Relaxed structures: P-3m1 HfSe2(0001) on Ama2 Sr2SnS4(010)

12 cells of HfSe2(0001) on 2 of Sr2SnS4(010), with [11-20] along [001]; the film is strained by +2.5% and −3.1% in the plane and +0.8% along its normal. The learned potential PET-MAD placed the film on the substrate, for up to three pairs of terminations. DFT then relaxed up to 6 Å on each side of the interface, with the rest of the substrate held and the rest of the film rigid, and the same atoms of each slab alone.

The interface (48 Hf, 64 S, 96 Se, 16 Sn and 32 Sr atoms), relaxed in r2SCAN+rVV10:
256
Lattice="7.2748 0 0 0 19.9885 0 0 0 57.6" pbc="T T F"
Sr 0.208 0.11 6.745
Sr 0.208 10.104 6.745
S 1.167 7.399 6.791
S 1.167 17.393 6.791
S 5.874 2.491 6.861
S 5.874 12.485 6.861
Sr 3.696 7.238 8.271
Sr 3.696 17.232 8.271
Sn 4.101 2.502 8.437
Sn 4.101 12.496 8.437
S 2.452 0.713 8.46
S 2.704 4.449 8.497
S 2.452 10.707 8.46
S 2.704 14.443 8.497
S 5.862 9.205 8.904
S 5.862 19.199 8.904
Sn 0.107 7.332 8.964
Sn 0.107 17.326 8.964
S 5.97 5.468 9.205
S 5.97 15.463 9.205
Sr 0.353 2.994 9.382
Sr 0.353 12.988 9.382
S 5.095 2.353 10.646
S 1.844 7.452 10.645
S 5.095 12.347 10.646
S 1.844 17.446 10.645
Sr 3.577 9.965 11.306
Sr 3.577 19.959 11.306
Sr 3.781 4.912 11.389
Sr 3.781 14.906 11.389
S 1.905 2.499 11.958
S 4.982 7.496 12.045
S 1.905 12.493 11.958
S 4.982 17.49 12.045
Sr 0.284 7.496 13.29
Sr 0.284 17.49 13.29
Sn 0.196 2.499 13.63
Sn 0.196 12.493 13.63
S 6.074 0.548 13.66
S 6.074 4.449 13.66
S 6.074 10.543 13.66
S 6.074 14.443 13.66
S 2.436 5.546 14.153
Sn 3.834 7.496 14.183
S 2.436 9.446 14.153
S 2.436 15.54 14.153
Sn 3.834 17.49 14.183
S 2.436 19.44 14.153
Sr 3.922 2.499 14.522
Sr 3.922 12.493 14.522
S 1.344 2.499 15.767
S 1.344 12.493 15.767
S 5.542 7.496 15.855
S 5.542 17.49 15.855
Sr 7.27 0 16.488
Sr 7.27 4.997 16.488
Sr 7.27 9.994 16.488
Sr 7.27 14.991 16.488
S 5.542 2.499 17.121
S 5.542 12.493 17.121
S 1.344 7.496 17.209
S 1.344 17.49 17.209
Sr 3.922 7.496 18.453
Sr 3.922 17.49 18.453
S 2.436 0.548 18.823
Sn 3.834 2.499 18.793
S 2.436 4.449 18.823
S 2.436 10.543 18.823
Sn 3.834 12.493 18.793
S 2.436 14.443 18.823
S 6.074 5.546 19.316
Sn 0.196 7.496 19.346
S 6.074 9.446 19.316
S 6.074 15.54 19.316
Sn 0.196 17.49 19.346
S 6.074 19.44 19.316
Sr 0.284 2.499 19.686
Sr 0.284 12.493 19.686
S 4.982 2.499 20.931
S 4.982 12.493 20.931
S 1.905 7.496 21.018
S 1.905 17.49 21.018
Sr 3.738 9.929 21.608
Sr 3.75 19.923 21.594
Sr 3.545 4.953 21.695
Sr 3.575 14.954 21.679
S 1.823 2.449 22.334
S 5.035 7.359 22.346
S 1.835 12.457 22.34
S 5.081 17.359 22.314
Sr 0.302 7.935 23.634
Sr 0.356 17.961 23.576
S 5.915 0.46 23.745
S 5.937 10.466 23.793
Sn 0.035 2.343 23.96
Sn 0.081 12.338 24.002
S 5.796 4.214 24.104
S 5.864 14.227 24.13
Sn 4.001 7.487 24.536
S 2.635 9.457 24.519
S 2.486 15.68 24.536
Sn 4.097 17.496 24.521
S 2.678 19.427 24.549
S 2.366 5.683 24.57
Sr 3.657 2.238 24.781
Sr 3.703 12.255 24.762
S 5.929 17.541 26.047
S 1.066 2.323 26.133
S 5.777 7.479 26.107
S 1.152 12.369 26.164
Sr 0.264 15.124 26.339
Sr 0.104 5.051 26.389
Se 3.257 0.328 28.992
Se 6.887 0.329 28.997
Se 5.098 3.674 29.011
Se 1.437 10.324 29.043
Se 5.087 10.319 29.033
Se 1.414 16.943 29.035
Se 1.47 3.694 29.092
Se 3.273 6.964 29.059
Se 6.93 6.982 29.107
Se 3.241 13.643 29.054
Se 6.867 13.648 29.105
Se 5.063 16.942 29.087
Hf 1.425 19.192 30.544
Hf 3.277 2.505 30.587
Hf 6.902 2.496 30.591
Hf 3.26 9.173 30.575
Hf 6.91 9.204 30.613
Hf 1.442 12.495 30.634
Hf 5.048 12.49 30.631
Hf 3.248 15.839 30.647
Hf 5.068 19.16 30.56
Hf 1.471 5.869 30.706
Hf 5.093 5.866 30.652
Hf 6.858 15.862 30.69
Se 1.454 1.376 32.136
Se 5.084 1.377 32.149
Se 3.228 18.068 32.145
Se 3.298 4.684 32.202
Se 6.901 4.685 32.193
Se 1.458 8.079 32.205
Se 5.084 8.059 32.174
Se 3.249 11.362 32.188
Se 6.885 11.38 32.189
Se 1.426 14.7 32.206
Se 5.048 14.687 32.215
Se 6.897 18.081 32.164
Se 3.257 0.231 35.272
Se 6.894 0.231 35.272
Se 1.438 3.563 35.272
Se 5.076 3.563 35.272
Se 3.257 6.894 35.272
Se 6.894 6.894 35.272
Se 1.438 10.226 35.272
Se 5.076 10.226 35.272
Se 3.257 13.557 35.272
Se 6.894 13.557 35.272
Se 1.438 16.888 35.272
Se 5.076 16.888 35.272
Hf 3.257 2.429 36.834
Hf 6.894 2.429 36.834
Hf 1.438 5.761 36.834
Hf 5.075 5.761 36.834
Hf 3.257 9.092 36.834
Hf 6.894 9.092 36.834
Hf 1.438 12.423 36.834
Hf 5.075 12.423 36.834
Hf 3.257 15.755 36.834
Hf 6.894 15.755 36.834
Hf 1.438 19.086 36.834
Hf 5.075 19.086 36.834
Se 1.438 1.297 38.397
Se 5.076 1.297 38.397
Se 3.257 4.628 38.397
Se 6.894 4.628 38.397
Se 1.438 7.959 38.397
Se 5.076 7.959 38.397
Se 3.257 11.291 38.397
Se 6.894 11.291 38.397
Se 1.438 14.622 38.397
Se 5.076 14.622 38.397
Se 3.257 17.954 38.397
Se 6.894 17.954 38.397
Se 3.257 0.231 41.514
Se 6.894 0.231 41.514
Se 1.438 3.563 41.514
Se 5.076 3.563 41.514
Se 3.257 6.894 41.514
Se 6.894 6.894 41.514
Se 1.438 10.226 41.514
Se 5.076 10.226 41.514
Se 3.257 13.557 41.514
Se 6.894 13.557 41.514
Se 1.438 16.888 41.514
Se 5.076 16.888 41.514
Hf 3.257 2.429 43.076
Hf 6.894 2.429 43.076
Hf 1.438 5.761 43.076
Hf 5.075 5.761 43.076
Hf 3.257 9.092 43.076
Hf 6.894 9.092 43.076
Hf 1.438 12.423 43.076
Hf 5.075 12.423 43.076
Hf 3.257 15.755 43.076
Hf 6.894 15.755 43.076
Hf 1.438 19.086 43.076
Hf 5.075 19.086 43.076
Se 1.438 1.297 44.638
Se 5.076 1.297 44.638
Se 3.257 4.628 44.638
Se 6.894 4.628 44.638
Se 1.438 7.959 44.638
Se 5.076 7.959 44.638
Se 3.257 11.291 44.638
Se 6.894 11.291 44.638
Se 1.438 14.622 44.638
Se 5.076 14.622 44.638
Se 3.257 17.954 44.638
Se 6.894 17.954 44.638
Se 3.258 0.162 47.749
Se 6.896 0.162 47.749
Se 1.44 3.493 47.749
Se 5.077 3.493 47.749
Se 3.258 6.824 47.749
Se 6.896 6.824 47.749
Se 1.44 10.156 47.749
Se 5.077 10.156 47.749
Se 3.258 13.487 47.749
Se 6.896 13.487 47.749
Se 1.44 16.819 47.749
Se 5.077 16.819 47.749
Hf 3.254 2.364 49.304
Hf 6.891 2.364 49.304
Hf 1.435 5.696 49.304
Hf 5.073 5.696 49.304
Hf 3.254 9.027 49.304
Hf 6.891 9.027 49.304
Hf 1.435 12.359 49.304
Hf 5.073 12.359 49.304
Hf 3.254 15.69 49.304
Hf 6.891 15.69 49.304
Hf 1.435 19.021 49.304
Hf 5.073 19.021 49.304
Se 1.437 1.218 50.863
Se 5.075 1.218 50.863
Se 3.256 4.549 50.863
Se 6.893 4.549 50.863
Se 1.437 7.881 50.863
Se 5.075 7.881 50.863
Se 3.256 11.212 50.863
Se 6.893 11.212 50.863
Se 1.437 14.543 50.863
Se 5.075 14.543 50.863
Se 3.256 17.875 50.863
Se 6.893 17.875 50.863

The strained slab of P-3m1 HfSe2(0001) alone (48 Hf and 96 Se atoms), relaxed in r2SCAN+rVV10:
144
Lattice="7.2748 0 0 0 19.9885 0 0 0 35.84" pbc="T T F"
Se 3.252 0.341 7.006
Se 6.889 0.341 7.006
Se 1.433 3.673 7.006
Se 5.07 3.673 7.006
Se 3.252 7.005 7.006
Se 6.889 7.005 7.006
Se 1.433 10.336 7.006
Se 5.071 10.336 7.006
Se 3.252 13.668 7.006
Se 6.89 13.667 7.006
Se 1.433 16.999 7.006
Se 5.071 16.998 7.006
Hf 3.252 2.536 8.57
Hf 6.889 2.537 8.571
Hf 1.433 5.868 8.57
Hf 5.07 5.868 8.57
Hf 3.252 9.2 8.571
Hf 6.889 9.2 8.57
Hf 1.434 12.531 8.571
Hf 5.071 12.531 8.57
Hf 3.252 15.862 8.571
Hf 6.889 15.862 8.571
Hf 1.433 19.194 8.571
Hf 5.07 19.193 8.571
Se 1.433 1.404 10.135
Se 5.07 1.404 10.135
Se 3.252 4.735 10.134
Se 6.889 4.736 10.134
Se 1.433 8.067 10.134
Se 5.071 8.067 10.134
Se 3.252 11.398 10.135
Se 6.89 11.398 10.135
Se 1.433 14.73 10.135
Se 5.071 14.73 10.135
Se 3.252 18.061 10.135
Se 6.889 18.061 10.135
Se 3.253 0.225 13.246
Se 6.891 0.225 13.246
Se 1.435 3.557 13.246
Se 5.072 3.557 13.246
Se 3.253 6.888 13.246
Se 6.891 6.888 13.246
Se 1.435 10.219 13.246
Se 5.072 10.219 13.246
Se 3.253 13.551 13.246
Se 6.891 13.551 13.246
Se 1.435 16.882 13.246
Se 5.072 16.882 13.246
Hf 3.253 2.423 14.808
Hf 6.89 2.423 14.808
Hf 1.434 5.754 14.808
Hf 5.072 5.754 14.808
Hf 3.253 9.086 14.808
Hf 6.89 9.086 14.808
Hf 1.434 12.417 14.808
Hf 5.072 12.417 14.808
Hf 3.253 15.749 14.808
Hf 6.89 15.749 14.808
Hf 1.434 19.08 14.808
Hf 5.072 19.08 14.808
Se 1.435 1.29 16.37
Se 5.072 1.29 16.37
Se 3.253 4.622 16.37
Se 6.891 4.622 16.37
Se 1.435 7.953 16.37
Se 5.072 7.953 16.37
Se 3.253 11.285 16.37
Se 6.891 11.285 16.37
Se 1.435 14.616 16.37
Se 5.072 14.616 16.37
Se 3.253 17.948 16.37
Se 6.891 17.948 16.37
Se 3.253 0.225 19.488
Se 6.891 0.225 19.488
Se 1.435 3.557 19.488
Se 5.072 3.557 19.488
Se 3.253 6.888 19.488
Se 6.891 6.888 19.488
Se 1.435 10.219 19.488
Se 5.072 10.219 19.488
Se 3.253 13.551 19.488
Se 6.891 13.551 19.488
Se 1.435 16.882 19.488
Se 5.072 16.882 19.488
Hf 3.253 2.423 21.05
Hf 6.89 2.423 21.05
Hf 1.434 5.754 21.05
Hf 5.072 5.754 21.05
Hf 3.253 9.086 21.05
Hf 6.89 9.086 21.05
Hf 1.434 12.417 21.05
Hf 5.072 12.417 21.05
Hf 3.253 15.749 21.05
Hf 6.89 15.749 21.05
Hf 1.434 19.08 21.05
Hf 5.072 19.08 21.05
Se 1.435 1.29 22.612
Se 5.072 1.29 22.612
Se 3.253 4.622 22.612
Se 6.891 4.622 22.612
Se 1.435 7.953 22.612
Se 5.072 7.953 22.612
Se 3.253 11.285 22.612
Se 6.891 11.285 22.612
Se 1.435 14.616 22.612
Se 5.072 14.616 22.612
Se 3.253 17.948 22.612
Se 6.891 17.948 22.612
Se 3.254 0.155 25.722
Se 6.892 0.155 25.722
Se 1.436 3.487 25.722
Se 5.073 3.487 25.722
Se 3.254 6.818 25.722
Se 6.892 6.818 25.722
Se 1.436 10.149 25.722
Se 5.073 10.149 25.722
Se 3.254 13.481 25.722
Se 6.892 13.481 25.722
Se 1.436 16.812 25.722
Se 5.073 16.812 25.722
Hf 3.25 2.358 27.278
Hf 6.888 2.358 27.278
Hf 1.432 5.69 27.278
Hf 5.069 5.69 27.278
Hf 3.25 9.021 27.278
Hf 6.888 9.021 27.278
Hf 1.432 12.352 27.278
Hf 5.069 12.352 27.278
Hf 3.25 15.684 27.278
Hf 6.888 15.684 27.278
Hf 1.432 19.015 27.278
Hf 5.069 19.015 27.278
Se 1.433 1.212 28.837
Se 5.071 1.212 28.837
Se 3.252 4.543 28.837
Se 6.889 4.543 28.837
Se 1.433 7.874 28.837
Se 5.071 7.874 28.837
Se 3.252 11.206 28.837
Se 6.889 11.206 28.837
Se 1.433 14.537 28.837
Se 5.071 14.537 28.837
Se 3.252 17.869 28.837
Se 6.889 17.869 28.837
